Relaxed structures from a DFT study of W at the Σ7 (21-30)[0001] symmetric tilt grain boundary in hcp Ru

They can include metastable forms and reference structures, such as a clean host or a free molecule. Learned potentials proposed many of the starting structures, and made any amorphous part.

A periodic cell (Ru107W), relaxed in r2SCAN with the first 16 atoms held:
108
Lattice="4.2623 7.1544 0 -4.2623 7.1544 0 0 0 24.4834" pbc="T T T"
Ru 1.066 2.713 0.559
Ru -1.065 4.311 0.594
Ru 1.066 9.867 0.559
Ru -1.065 11.465 0.594
Ru -3.196 7.284 0.99
Ru 1.066 7.285 0.99
Ru -1.065 8.839 1.774
Ru 3.197 8.84 1.774
Ru 1.066 2.329 22.514
Ru 1.066 9.484 22.514
Ru -1.065 6.449 23.426
Ru 3.197 6.448 23.426
Ru 1.066 4.989 23.677
Ru 1.066 12.144 23.677
Ru -1.065 8.812 23.876
Ru 3.197 8.812 23.876
Ru 1.066 4.816 2.068
Ru 1.066 11.969 2.068
Ru -1.065 6.302 2.338
Ru 3.197 6.302 2.338
Ru 1.066 2.238 3.127
Ru 1.066 9.392 3.127
Ru -1.065 3.786 3.3
Ru -1.065 10.94 3.3
Ru -3.196 6.849 3.83
Ru 1.067 6.849 3.83
Ru -1.065 8.367 4.287
Ru 3.198 8.367 4.287
Ru 1.067 4.296 4.773
Ru 1.067 11.451 4.773
Ru -1.064 5.839 5.032
Ru 3.198 5.839 5.032
Ru -3.196 8.883 5.741
Ru 1.067 8.884 5.739
Ru -1.065 3.264 5.987
Ru -1.064 10.418 5.987
Ru -3.196 6.35 6.513
Ru 1.066 6.35 6.514
Ru -1.064 7.873 6.922
Ru 3.197 7.873 6.922
Ru 1.067 3.797 7.441
Ru 1.066 10.951 7.441
Ru -1.065 5.327 7.668
Ru -1.064 12.481 7.668
Ru -3.196 8.405 8.395
Ru 1.067 8.404 8.399
Ru -1.065 2.778 8.671
Ru -1.064 9.932 8.671
Ru -3.195 5.844 9.102
Ru 1.067 5.846 9.102
Ru -1.067 7.363 9.558
Ru 3.2 7.363 9.558
Ru 1.067 3.262 10.147
Ru 1.067 10.426 10.153
Ru -1.063 4.834 10.269
Ru -1.066 11.988 10.269
Ru -3.195 7.888 11.206
Ru 1.067 7.881 11.17
Ru -1.061 2.193 11.43
Ru -1.069 9.347 11.43
Ru -3.196 5.512 11.629
Ru 1.066 5.514 11.63
Ru 1.067 2.902 12.818
Ru -1.07 4.464 12.798
Ru 1.067 10.012 12.816
Ru -1.059 11.619 12.798
Ru -1.055 7.041 13.203
Ru 3.188 7.041 13.203
Ru -3.195 5.457 14.018
Ru 1.067 5.482 14.019
Ru -1.082 2.368 14.304
Ru -1.046 9.523 14.304
W -3.196 8.009 14.523
Ru 1.067 8.024 14.565
Ru -1.063 4.921 15.376
Ru -1.065 12.075 15.375
Ru 1.067 3.376 15.557
Ru 1.067 10.53 15.569
Ru -1.066 7.472 16.066
Ru 3.2 7.472 16.067
Ru -3.195 5.944 16.529
Ru 1.067 5.943 16.53
Ru -1.063 2.863 17.017
Ru -1.066 10.017 17.017
Ru -3.195 8.487 17.285
Ru 1.067 8.48 17.279
Ru -1.065 5.434 17.985
Ru 3.198 5.434 17.985
Ru 1.067 3.898 18.231
Ru 1.067 11.053 18.234
Ru -1.067 7.966 18.758
Ru 3.2 7.966 18.758
Ru -3.196 6.446 19.164
Ru 1.067 6.448 19.166
Ru -1.065 3.37 19.69
Ru -1.065 10.525 19.69
Ru 1.067 1.839 19.919
Ru 1.067 8.995 19.911
Ru -1.065 5.915 20.642
Ru 3.197 5.915 20.642
Ru 1.066 4.388 20.922
Ru 1.066 11.54 20.921
Ru -1.063 8.475 21.349
Ru 3.197 8.475 21.349
Ru -3.196 6.959 21.799
Ru 1.066 6.959 21.796
Ru -1.065 3.901 22.403
Ru -1.064 11.056 22.403

A periodic cell (Ru107W), relaxed in r2SCAN with the first 16 atoms held:
108
Lattice="4.2623 7.1544 0 -4.2623 7.1544 0 0 0 24.4834" pbc="T T T"
Ru 1.066 2.713 0.559
Ru -1.065 4.311 0.594
Ru 1.066 9.867 0.559
Ru -1.065 11.465 0.594
Ru -3.196 7.284 0.99
Ru 1.066 7.285 0.99
Ru -1.065 8.839 1.774
Ru 3.197 8.84 1.774
Ru 1.066 2.329 22.514
Ru 1.066 9.484 22.514
Ru -1.065 6.449 23.426
Ru 3.197 6.448 23.426
Ru 1.066 4.989 23.677
Ru 1.066 12.144 23.677
Ru -1.065 8.812 23.876
Ru 3.197 8.812 23.876
Ru 1.066 4.813 2.069
Ru 1.066 11.968 2.068
Ru -1.065 6.299 2.338
Ru 3.197 6.299 2.338
Ru 1.066 2.232 3.131
Ru 1.066 9.386 3.128
Ru -1.066 3.781 3.301
Ru -1.065 10.935 3.301
Ru -3.196 6.843 3.829
Ru 1.067 6.842 3.833
Ru -1.063 8.358 4.285
Ru 3.196 8.358 4.285
Ru 1.066 4.29 4.773
Ru 1.066 11.442 4.775
Ru -1.065 5.831 5.035
Ru 3.198 5.831 5.035
Ru -3.196 8.875 5.731
Ru 1.066 8.876 5.74
Ru -1.064 3.254 5.986
Ru -1.066 10.408 5.986
Ru -3.197 6.341 6.521
Ru 1.066 6.341 6.518
Ru -1.066 7.859 6.923
Ru 3.198 7.859 6.923
Ru 1.066 3.784 7.444
Ru 1.066 10.937 7.441
Ru -1.065 5.315 7.67
Ru -1.064 12.47 7.67
Ru -3.196 8.389 8.402
Ru 1.066 8.393 8.402
Ru -1.065 2.758 8.674
Ru -1.065 9.912 8.673
Ru -3.195 5.827 9.107
Ru 1.066 5.827 9.103
Ru -1.068 7.35 9.568
Ru 3.2 7.351 9.568
Ru 1.066 3.259 10.148
Ru 1.066 10.398 10.145
Ru -1.064 4.807 10.269
Ru -1.066 11.962 10.269
W -3.196 7.899 11.184
Ru 1.067 7.897 11.197
Ru -1.068 2.197 11.448
Ru -1.062 9.351 11.448
Ru -3.197 5.486 11.634
Ru 1.066 5.514 11.625
Ru -1.066 4.472 12.811
Ru -1.064 11.626 12.811
Ru 1.067 2.918 12.866
Ru 1.066 10.017 12.852
Ru -1.076 7.047 13.203
Ru 3.207 7.046 13.203
Ru -3.196 5.494 14.022
Ru 1.066 5.492 14.018
Ru -1.063 2.363 14.312
Ru -1.067 9.518 14.312
Ru -3.196 8.035 14.556
Ru 1.066 8.028 14.575
Ru -1.065 4.935 15.378
Ru -1.065 12.089 15.378
Ru 1.066 10.545 15.548
Ru 1.066 3.387 15.554
Ru -1.067 7.478 16.067
Ru 3.2 7.478 16.067
Ru -3.196 5.959 16.535
Ru 1.067 5.961 16.532
Ru -1.065 2.875 17.02
Ru -1.064 10.03 17.02
Ru -3.196 8.488 17.277
Ru 1.066 8.486 17.273
Ru -1.064 5.443 17.986
Ru 3.197 5.443 17.986
Ru 1.066 3.909 18.234
Ru 1.066 11.063 18.233
Ru -1.065 7.975 18.757
Ru 3.197 7.975 18.757
Ru -3.196 6.451 19.168
Ru 1.066 6.452 19.168
Ru -1.066 3.375 19.688
Ru -1.065 10.529 19.688
Ru 1.066 1.843 19.91
Ru 1.066 8.998 19.911
Ru -1.065 5.919 20.644
Ru 3.197 5.919 20.644
Ru 1.066 4.39 20.919
Ru 1.066 11.545 20.919
Ru -1.065 8.48 21.346
Ru 3.198 8.48 21.346
Ru -3.196 6.962 21.797
Ru 1.066 6.963 21.797
Ru -1.065 3.904 22.402
Ru -1.065 11.058 22.402

A periodic cell (Ru107W), relaxed in r2SCAN with the first 16 atoms held:
108
Lattice="4.2623 7.1544 0 -4.2623 7.1544 0 0 0 24.4834" pbc="T T T"
Ru 1.066 2.713 0.559
Ru -1.065 4.311 0.594
Ru 1.066 9.867 0.559
Ru -1.065 11.465 0.594
Ru -3.196 7.284 0.99
Ru 1.066 7.285 0.99
Ru -1.065 8.839 1.774
Ru 3.197 8.84 1.774
Ru 1.066 2.329 22.514
Ru 1.066 9.484 22.514
Ru -1.065 6.449 23.426
Ru 3.197 6.448 23.426
Ru 1.066 4.989 23.677
Ru 1.066 12.144 23.677
Ru -1.065 8.812 23.876
Ru 3.197 8.812 23.876
Ru 1.067 4.813 2.069
Ru 1.066 11.967 2.069
Ru -1.065 6.301 2.338
Ru 3.197 6.301 2.339
Ru 1.065 2.236 3.127
Ru 1.066 9.39 3.127
Ru -1.065 3.783 3.301
Ru -1.065 10.937 3.303
Ru -3.196 6.847 3.83
Ru 1.066 6.847 3.83
Ru -1.065 8.362 4.283
Ru 3.198 8.364 4.284
Ru 1.066 4.295 4.772
Ru 1.067 11.449 4.772
Ru -1.065 5.836 5.03
Ru 3.198 5.838 5.031
Ru -3.195 8.882 5.737
Ru 1.065 8.882 5.737
Ru -1.065 3.262 5.988
Ru -1.065 10.417 5.981
Ru -3.196 6.346 6.515
Ru 1.065 6.346 6.515
Ru -1.065 7.87 6.92
Ru 3.197 7.871 6.918
Ru 1.068 3.79 7.442
Ru 1.063 10.945 7.442
Ru -1.065 5.317 7.668
Ru -1.065 12.476 7.665
Ru -3.195 8.403 8.396
Ru 1.064 8.403 8.397
Ru -1.065 2.769 8.668
Ru -1.065 9.926 8.669
Ru -3.2 5.845 9.104
Ru 1.071 5.845 9.104
Ru 3.197 7.366 9.541
Ru -1.066 7.361 9.55
Ru 1.063 3.267 10.152
Ru 1.07 10.421 10.152
Ru -1.065 4.832 10.272
Ru -1.065 11.992 10.275
Ru -3.221 7.864 11.179
Ru 1.091 7.864 11.178
Ru -1.065 2.2 11.432
W -1.065 9.298 11.439
Ru -3.183 5.496 11.635
Ru 1.053 5.495 11.635
Ru -1.065 4.463 12.815
Ru -1.065 11.623 12.798
Ru 1.058 2.869 12.852
Ru 1.075 10.024 12.852
Ru 3.197 7.045 13.234
Ru -1.065 7.055 13.179
Ru -3.203 5.481 14.02
Ru 1.073 5.481 14.02
Ru -1.065 2.344 14.324
Ru -1.065 9.503 14.323
Ru -3.197 8.02 14.582
Ru 1.066 8.02 14.581
Ru -1.065 4.918 15.382
Ru -1.065 12.076 15.383
Ru 1.068 3.379 15.551
Ru 1.063 10.533 15.551
Ru -1.065 7.463 16.072
Ru 3.197 7.469 16.076
Ru -3.195 5.951 16.533
Ru 1.065 5.951 16.533
Ru -1.065 2.868 17.02
Ru -1.065 10.022 17.025
Ru -3.194 8.479 17.278
Ru 1.065 8.479 17.278
Ru -1.065 5.434 17.989
Ru 3.197 5.437 17.987
Ru 1.066 3.902 18.238
Ru 1.066 11.056 18.238
Ru -1.066 7.967 18.76
Ru 3.197 7.968 18.762
Ru -3.196 6.447 19.169
Ru 1.065 6.446 19.169
Ru -1.065 3.369 19.691
Ru -1.065 10.523 19.688
Ru 1.066 1.839 19.913
Ru 1.066 8.993 19.913
Ru -1.065 5.915 20.644
Ru 3.197 5.915 20.644
Ru 1.066 4.386 20.919
Ru 1.066 11.54 20.919
Ru -1.065 8.476 21.348
Ru 3.198 8.475 21.348
Ru -3.197 6.959 21.797
Ru 1.066 6.96 21.797
Ru -1.065 3.904 22.404
Ru -1.065 11.058 22.404

A periodic cell (Ru107W), relaxed in r2SCAN with the first 16 atoms held:
108
Lattice="4.2623 7.1544 0 -4.2623 7.1544 0 0 0 24.4834" pbc="T T T"
Ru 1.066 2.713 0.559
Ru -1.065 4.311 0.594
Ru 1.066 9.867 0.559
Ru -1.065 11.465 0.594
Ru -3.196 7.284 0.99
Ru 1.066 7.285 0.99
Ru -1.065 8.839 1.774
Ru 3.197 8.84 1.774
Ru 1.066 2.329 22.514
Ru 1.066 9.484 22.514
Ru -1.065 6.449 23.426
Ru 3.197 6.448 23.426
Ru 1.066 4.989 23.677
Ru 1.066 12.144 23.677
Ru -1.065 8.812 23.876
Ru 3.197 8.812 23.876
Ru 1.066 4.815 2.068
Ru 1.066 11.969 2.068
Ru -1.066 6.302 2.339
Ru 3.197 6.302 2.339
Ru 1.066 2.237 3.128
Ru 1.066 9.391 3.128
Ru -1.065 3.785 3.302
Ru -1.066 10.939 3.301
Ru -3.196 6.849 3.831
Ru 1.066 6.848 3.831
Ru -1.065 8.366 4.288
Ru 3.197 8.366 4.288
Ru 1.066 4.296 4.775
Ru 1.066 11.45 4.775
Ru -1.065 5.839 5.032
Ru 3.197 5.838 5.032
Ru -3.197 8.884 5.739
Ru 1.066 8.883 5.739
Ru -1.065 3.264 5.988
Ru -1.065 10.417 5.989
Ru -3.197 6.35 6.515
Ru 1.066 6.35 6.515
Ru -1.065 7.875 6.922
Ru 3.197 7.874 6.923
Ru 1.065 3.794 7.445
Ru 1.066 10.949 7.444
Ru -1.065 5.328 7.67
Ru -1.065 12.48 7.67
Ru -3.198 8.405 8.401
Ru 1.067 8.405 8.401
Ru -1.065 2.777 8.678
Ru -1.065 9.932 8.674
Ru -3.199 5.848 9.104
Ru 1.069 5.847 9.104
Ru -1.066 7.358 9.547
Ru 3.196 7.361 9.557
Ru 1.071 3.268 10.158
Ru 1.061 10.422 10.158
Ru -1.066 4.836 10.266
Ru -1.066 11.99 10.278
Ru -3.19 7.882 11.176
Ru 1.061 7.882 11.177
Ru -1.065 2.179 11.433
Ru -1.066 9.34 11.433
Ru -3.197 5.509 11.633
Ru 1.065 5.51 11.633
Ru 1.07 2.863 12.837
Ru -1.065 4.457 12.793
Ru 1.062 10.018 12.837
Ru -1.066 11.616 12.81
W 3.197 7.091 13.099
Ru -1.066 7.03 13.238
Ru -3.181 5.468 14.016
Ru 1.051 5.468 14.016
Ru -1.065 2.342 14.299
Ru -1.065 9.499 14.308
Ru -3.203 8.006 14.564
Ru 1.072 8.006 14.564
Ru -1.065 4.92 15.384
Ru -1.065 12.079 15.375
Ru 1.069 3.368 15.547
Ru 1.063 10.523 15.548
Ru -1.065 7.458 16.072
Ru 3.197 7.454 16.092
Ru -3.199 5.951 16.528
Ru 1.068 5.95 16.528
Ru -1.065 2.862 17.017
Ru -1.065 10.02 17.02
Ru -3.196 8.476 17.277
Ru 1.067 8.477 17.277
Ru -1.065 5.436 17.981
Ru 3.197 5.433 17.982
Ru 1.067 3.899 18.231
Ru 1.065 11.053 18.231
Ru -1.066 7.967 18.76
Ru 3.197 7.969 18.761
Ru -3.196 6.445 19.168
Ru 1.065 6.445 19.168
Ru -1.065 3.369 19.687
Ru -1.066 10.522 19.687
Ru 1.066 1.838 19.911
Ru 1.066 8.993 19.911
Ru -1.065 5.914 20.644
Ru 3.197 5.914 20.646
Ru 1.066 4.386 20.918
Ru 1.066 11.54 20.919
Ru -1.065 8.476 21.347
Ru 3.197 8.475 21.346
Ru -3.196 6.959 21.796
Ru 1.065 6.959 21.796
Ru -1.065 3.902 22.402
Ru -1.065 11.057 22.402

A periodic cell (Ru107W), relaxed in r2SCAN with the first 16 atoms held:
108
Lattice="4.2623 7.1544 0 -4.2623 7.1544 0 0 0 24.4834" pbc="T T T"
Ru 1.066 2.713 0.559
Ru -1.065 4.311 0.594
Ru 1.066 9.867 0.559
Ru -1.065 11.465 0.594
Ru -3.196 7.284 0.99
Ru 1.066 7.285 0.99
Ru -1.065 8.839 1.774
Ru 3.197 8.84 1.774
Ru 1.066 2.329 22.514
Ru 1.066 9.484 22.514
Ru -1.065 6.449 23.426
Ru 3.197 6.448 23.426
Ru 1.066 4.989 23.677
Ru 1.066 12.144 23.677
Ru -1.065 8.812 23.876
Ru 3.197 8.812 23.876
Ru 1.066 4.817 2.065
Ru 1.066 11.971 2.065
Ru -1.066 6.301 2.337
Ru 3.197 6.302 2.334
Ru 1.067 2.239 3.127
Ru 1.065 9.393 3.127
Ru -1.066 3.788 3.299
Ru -1.065 10.944 3.292
Ru -3.197 6.847 3.831
Ru 1.067 6.847 3.831
Ru -1.065 8.362 4.287
Ru 3.197 8.368 4.286
Ru 1.065 4.294 4.774
Ru 1.067 11.448 4.774
Ru -1.065 5.836 5.033
Ru 3.197 5.836 5.033
Ru -3.195 8.885 5.741
Ru 1.064 8.885 5.741
Ru -1.065 3.251 5.986
Ru -1.065 10.413 5.974
Ru -3.197 6.351 6.517
Ru 1.065 6.351 6.517
Ru -1.066 7.874 6.913
Ru 3.197 7.881 6.907
Ru 1.062 3.798 7.443
Ru 1.069 10.953 7.442
Ru -1.065 5.334 7.677
Ru -1.065 12.491 7.675
Ru -3.204 8.395 8.398
Ru 1.073 8.396 8.398
Ru -1.065 2.775 8.678
W -1.065 9.94 8.696
Ru -3.195 5.838 9.107
Ru 1.065 5.838 9.107
Ru -1.066 7.356 9.583
Ru 3.196 7.362 9.562
Ru 1.049 3.258 10.179
Ru 1.082 10.413 10.179
Ru -1.065 4.832 10.274
Ru -1.066 12.008 10.286
Ru -3.203 7.874 11.193
Ru 1.072 7.874 11.193
Ru -1.066 2.161 11.462
Ru -1.066 9.309 11.462
Ru -3.187 5.51 11.639
Ru 1.055 5.51 11.64
Ru 1.067 2.858 12.85
Ru -1.066 4.449 12.807
Ru 1.065 10.013 12.85
Ru -1.066 11.606 12.803
Ru -1.066 7.029 13.216
Ru 3.196 7.035 13.232
Ru -3.198 5.473 14.022
Ru 1.068 5.473 14.022
Ru -1.065 2.346 14.316
Ru -1.065 9.502 14.318
Ru -3.197 8.013 14.582
Ru 1.065 8.014 14.582
Ru -1.065 4.921 15.378
Ru -1.065 12.077 15.377
Ru 1.065 3.375 15.551
Ru 1.066 10.53 15.551
Ru -1.065 7.466 16.075
Ru 3.197 7.467 16.077
Ru -3.196 5.95 16.533
Ru 1.066 5.95 16.533
Ru -1.065 2.865 17.023
Ru -1.065 10.019 17.022
Ru -3.196 8.477 17.279
Ru 1.067 8.477 17.278
Ru -1.065 5.434 17.986
Ru 3.197 5.434 17.985
Ru 1.066 3.9 18.235
Ru 1.066 11.054 18.235
Ru -1.066 7.967 18.759
Ru 3.197 7.967 18.76
Ru -3.196 6.445 19.169
Ru 1.066 6.444 19.169
Ru -1.066 3.369 19.69
Ru -1.066 10.523 19.689
Ru 1.066 1.837 19.913
Ru 1.066 8.992 19.913
Ru -1.065 5.914 20.645
Ru 3.197 5.914 20.645
Ru 1.066 4.386 20.919
Ru 1.066 11.541 20.919
Ru -1.065 8.475 21.349
Ru 3.198 8.475 21.349
Ru -3.196 6.959 21.798
Ru 1.066 6.959 21.797
Ru -1.065 3.902 22.402
Ru -1.065 11.056 22.402

A periodic cell (Ru107W), relaxed in r2SCAN with the first 16 atoms held:
108
Lattice="4.2623 7.1544 0 -4.2623 7.1544 0 0 0 24.4834" pbc="T T T"
Ru 1.066 2.713 0.559
Ru -1.065 4.311 0.594
Ru 1.066 9.867 0.559
Ru -1.065 11.465 0.594
Ru -3.196 7.284 0.99
Ru 1.066 7.285 0.99
Ru -1.065 8.839 1.774
Ru 3.197 8.84 1.774
Ru 1.066 2.329 22.514
Ru 1.066 9.484 22.514
Ru -1.065 6.449 23.426
Ru 3.197 6.448 23.426
Ru 1.066 4.989 23.677
Ru 1.066 12.144 23.677
Ru -1.065 8.812 23.876
Ru 3.197 8.812 23.876
Ru 1.065 4.812 2.067
Ru 1.067 11.966 2.067
Ru -1.066 6.298 2.334
Ru 3.197 6.299 2.337
Ru 1.066 2.233 3.126
Ru 1.066 9.387 3.125
Ru -1.065 3.779 3.3
Ru -1.065 10.936 3.298
Ru -3.196 6.842 3.83
Ru 1.067 6.842 3.831
Ru -1.065 8.362 4.28
Ru 3.198 8.36 4.285
Ru 1.066 4.285 4.776
Ru 1.067 11.439 4.776
Ru -1.065 5.83 5.038
Ru 3.198 5.831 5.036
Ru -3.195 8.869 5.739
Ru 1.065 8.869 5.739
Ru -1.065 3.25 5.989
Ru -1.065 10.403 5.991
Ru -3.192 6.339 6.519
Ru 1.061 6.339 6.519
Ru -1.065 7.844 6.906
Ru 3.197 7.846 6.916
Ru 1.065 3.78 7.443
Ru 1.067 10.935 7.443
Ru -1.065 5.314 7.665
Ru -1.065 12.47 7.652
Ru -3.192 8.388 8.399
Ru 1.062 8.388 8.399
Ru -1.065 2.759 8.678
Ru -1.065 9.924 8.686
Ru -3.212 5.821 9.109
Ru 1.083 5.821 9.108
Ru 3.197 7.348 9.554
W -1.066 7.364 9.639
Ru 1.074 3.247 10.158
Ru 1.059 10.401 10.158
Ru -1.065 4.782 10.266
Ru -1.065 11.98 10.286
Ru -3.226 7.879 11.207
Ru 1.096 7.88 11.208
Ru -1.065 2.218 11.423
Ru -1.065 9.342 11.457
Ru -3.174 5.503 11.631
Ru 1.044 5.503 11.631
Ru 1.065 2.875 12.841
Ru -1.065 4.469 12.819
Ru 1.068 10.03 12.841
Ru -1.065 11.628 12.8
Ru -1.065 7.05 13.198
Ru 3.197 7.044 13.248
Ru -3.202 5.492 14.018
Ru 1.072 5.492 14.018
Ru -1.065 2.365 14.317
Ru -1.064 9.518 14.313
Ru -3.196 8.029 14.577
Ru 1.066 8.03 14.576
Ru -1.065 4.938 15.378
Ru -1.065 12.093 15.374
Ru 1.067 3.392 15.547
Ru 1.065 10.546 15.547
Ru -1.065 7.48 16.073
Ru 3.198 7.483 16.075
Ru -3.195 5.963 16.533
Ru 1.066 5.963 16.533
Ru -1.065 2.878 17.018
Ru -1.065 10.033 17.02
Ru -3.195 8.49 17.276
Ru 1.066 8.49 17.276
Ru -1.065 5.444 17.987
Ru 3.197 5.444 17.985
Ru 1.067 3.91 18.233
Ru 1.066 11.065 18.233
Ru -1.065 7.977 18.757
Ru 3.197 7.977 18.759
Ru -3.196 6.453 19.169
Ru 1.067 6.453 19.169
Ru -1.065 3.377 19.689
Ru -1.065 10.531 19.688
Ru 1.066 1.846 19.912
Ru 1.066 9 19.912
Ru -1.065 5.92 20.644
Ru 3.197 5.92 20.644
Ru 1.066 4.391 20.919
Ru 1.066 11.546 20.919
Ru -1.065 8.481 21.347
Ru 3.198 8.48 21.348
Ru -3.196 6.963 21.798
Ru 1.066 6.963 21.798
Ru -1.065 3.904 22.402
Ru -1.065 11.058 22.402

A periodic cell (Ru107W), relaxed in r2SCAN with the first 16 atoms held:
108
Lattice="4.2623 7.1544 0 -4.2623 7.1544 0 0 0 24.4834" pbc="T T T"
Ru 1.066 2.713 0.559
Ru -1.065 4.311 0.594
Ru 1.066 9.867 0.559
Ru -1.065 11.465 0.594
Ru -3.196 7.284 0.99
Ru 1.066 7.285 0.99
Ru -1.065 8.839 1.774
Ru 3.197 8.84 1.774
Ru 1.066 2.329 22.514
Ru 1.066 9.484 22.514
Ru -1.065 6.449 23.426
Ru 3.197 6.448 23.426
Ru 1.066 4.989 23.677
Ru 1.066 12.144 23.677
Ru -1.065 8.812 23.876
Ru 3.197 8.812 23.876
Ru 1.066 4.813 2.067
Ru 1.066 11.967 2.067
Ru -1.066 6.299 2.337
Ru 3.197 6.3 2.337
Ru 1.066 2.233 3.127
Ru 1.066 9.388 3.128
Ru -1.065 3.783 3.3
Ru -1.066 10.937 3.3
Ru -3.196 6.843 3.83
Ru 1.067 6.844 3.826
Ru -1.064 8.359 4.284
Ru 3.197 8.359 4.284
Ru 1.066 4.29 4.774
Ru 1.066 11.444 4.773
Ru -1.063 5.833 5.032
Ru 3.196 5.833 5.032
Ru -3.196 8.875 5.736
Ru 1.066 8.873 5.736
Ru -1.066 3.253 5.985
Ru -1.064 10.408 5.985
Ru -3.197 6.342 6.512
Ru 1.066 6.341 6.518
Ru -1.065 7.864 6.921
Ru 3.197 7.864 6.921
Ru 1.066 3.783 7.439
Ru 1.066 10.938 7.443
Ru -1.067 5.315 7.663
Ru -1.063 12.469 7.663
Ru -3.196 8.394 8.398
Ru 1.066 8.392 8.403
Ru -1.064 2.766 8.674
Ru -1.066 9.92 8.674
Ru -3.196 5.834 9.095
Ru 1.066 5.829 9.091
Ru -1.062 7.346 9.549
Ru 3.194 7.346 9.548
Ru 1.066 3.252 10.156
Ru 1.066 10.402 10.157
Ru -1.069 4.82 10.267
Ru -1.062 11.974 10.267
Ru -3.196 7.879 11.17
Ru 1.066 7.872 11.179
Ru -1.062 2.17 11.432
Ru -1.068 9.324 11.433
Ru -3.196 5.52 11.619
Ru 1.065 5.493 11.613
Ru 1.066 2.868 12.845
Ru -1.114 4.445 12.789
Ru 1.066 9.986 12.838
Ru -1.016 11.599 12.788
Ru -1.09 7.047 13.218
Ru 3.221 7.047 13.218
Ru -3.196 5.486 14.01
W 1.066 5.52 14.016
Ru -1.063 2.359 14.316
Ru -1.067 9.513 14.316
Ru -3.197 8.027 14.587
Ru 1.066 8.034 14.592
Ru -1.074 4.927 15.369
Ru -1.056 12.082 15.369
Ru 1.066 3.36 15.541
Ru 1.066 10.535 15.546
Ru -1.067 7.471 16.08
Ru 3.2 7.471 16.08
Ru -3.196 5.957 16.53
Ru 1.067 5.968 16.54
Ru -1.065 2.872 17.021
Ru -1.065 10.027 17.021
Ru -3.196 8.48 17.287
Ru 1.066 8.484 17.28
Ru -1.064 5.44 17.986
Ru 3.196 5.439 17.986
Ru 1.066 3.904 18.231
Ru 1.066 11.063 18.234
Ru -1.064 7.972 18.763
Ru 3.195 7.973 18.763
Ru -3.196 6.457 19.165
Ru 1.066 6.451 19.173
Ru -1.066 3.374 19.687
Ru -1.065 10.528 19.687
Ru 1.066 1.842 19.915
Ru 1.066 9.001 19.913
Ru -1.067 5.917 20.645
Ru 3.199 5.917 20.645
Ru 1.066 4.388 20.921
Ru 1.066 11.541 20.919
Ru -1.065 8.477 21.349
Ru 3.198 8.477 21.349
Ru -3.197 6.962 21.797
Ru 1.066 6.96 21.796
Ru -1.065 3.903 22.403
Ru -1.065 11.057 22.404

A slab (Ru107W, net moment 5.2 μB), relaxed in r2SCAN with the first 16 atoms held:
108
Lattice="4.2623 7.1544 0 -4.2623 7.1544 0 0 0 36.46" pbc="T T F"
Ru 1.067 2.347 16.278
Ru 1.067 9.502 16.278
Ru -1.064 6.462 17.182
Ru 3.198 6.462 17.182
Ru 1.067 4.999 17.436
Ru 1.067 12.153 17.436
Ru -1.064 8.826 17.639
Ru 3.198 8.826 17.639
Ru 1.067 2.718 18.807
Ru -1.064 4.32 18.838
Ru 1.067 9.873 18.807
Ru -1.064 11.473 18.838
Ru -3.195 7.293 19.244
Ru 1.067 7.293 19.244
Ru -1.064 8.841 20.022
Ru 3.198 8.842 20.022
Ru -1.061 4.422 6.463
Ru -1.067 11.576 6.463
Ru 1.067 2.923 6.744
Ru 1.067 10.025 6.762
Ru -1.087 6.951 7.298
Ru 3.221 6.951 7.298
Ru -3.195 5.439 7.574
W 1.067 5.43 7.585
Ru -1.065 2.343 8.144
Ru -1.063 9.497 8.144
Ru -3.195 8.01 8.438
Ru 1.067 8.005 8.423
Ru -1.064 4.935 9.02
Ru -1.064 12.09 9.02
Ru 1.067 3.394 9.308
Ru 1.067 10.556 9.303
Ru -1.065 7.47 9.89
Ru 3.199 7.47 9.89
Ru -3.195 5.95 10.221
Ru 1.067 5.96 10.225
Ru -1.063 2.875 10.8
Ru -1.065 10.03 10.8
Ru -3.195 8.483 11.076
Ru 1.067 8.495 11.069
Ru -1.059 5.437 11.72
Ru 3.193 5.437 11.72
Ru 1.067 3.907 11.988
Ru 1.067 11.068 11.988
Ru -1.062 7.977 12.541
Ru 3.196 7.977 12.541
Ru -3.195 6.459 12.904
Ru 1.067 6.457 12.92
Ru -1.065 3.388 13.448
Ru -1.063 10.542 13.448
Ru 1.067 1.852 13.684
Ru 1.067 9.01 13.683
Ru -1.066 5.927 14.391
Ru 3.2 5.927 14.391
Ru 1.067 4.402 14.687
Ru 1.067 11.556 14.685
Ru -1.065 8.487 15.117
Ru 3.199 8.487 15.117
Ru 1.067 6.969 15.548
Ru -3.195 6.971 15.551
Ru -1.065 3.915 16.168
Ru -1.064 11.069 16.168
Ru 1.067 4.814 20.317
Ru 1.067 11.969 20.316
Ru -1.064 6.302 20.596
Ru 3.198 6.302 20.596
Ru 1.067 2.236 21.374
Ru 1.067 9.39 21.374
Ru -1.064 3.785 21.547
Ru -1.064 10.939 21.547
Ru -3.195 6.845 22.092
Ru 1.067 6.845 22.092
Ru -1.064 8.362 22.531
Ru 3.198 8.363 22.531
Ru 1.067 4.296 23.026
Ru 1.067 11.45 23.026
Ru -1.064 5.835 23.305
Ru 3.198 5.835 23.305
Ru -3.195 8.877 23.977
Ru 1.067 8.877 23.977
Ru -1.064 3.266 24.227
Ru -1.064 10.42 24.227
Ru -3.195 6.338 24.78
Ru 1.067 6.338 24.78
Ru -1.064 7.86 25.15
Ru 3.198 7.86 25.15
Ru 1.067 3.784 25.695
Ru 1.067 10.938 25.695
Ru -1.064 5.309 25.962
Ru -1.064 12.463 25.962
Ru -3.195 8.409 26.614
Ru 1.067 8.409 26.614
Ru -1.064 2.785 26.908
Ru -1.064 9.939 26.908
Ru -3.195 5.826 27.438
Ru 1.067 5.826 27.438
Ru -1.064 7.34 27.794
Ru 3.198 7.34 27.794
Ru 1.067 3.287 28.35
Ru 1.067 10.441 28.35
Ru -1.064 4.813 28.643
Ru -1.064 11.968 28.643
Ru -3.195 7.732 29.194
Ru 1.067 7.732 29.194
Ru -1.064 2.219 29.443
Ru -1.064 9.374 29.443
Ru -3.195 5.501 29.959
Ru 1.067 5.501 29.959
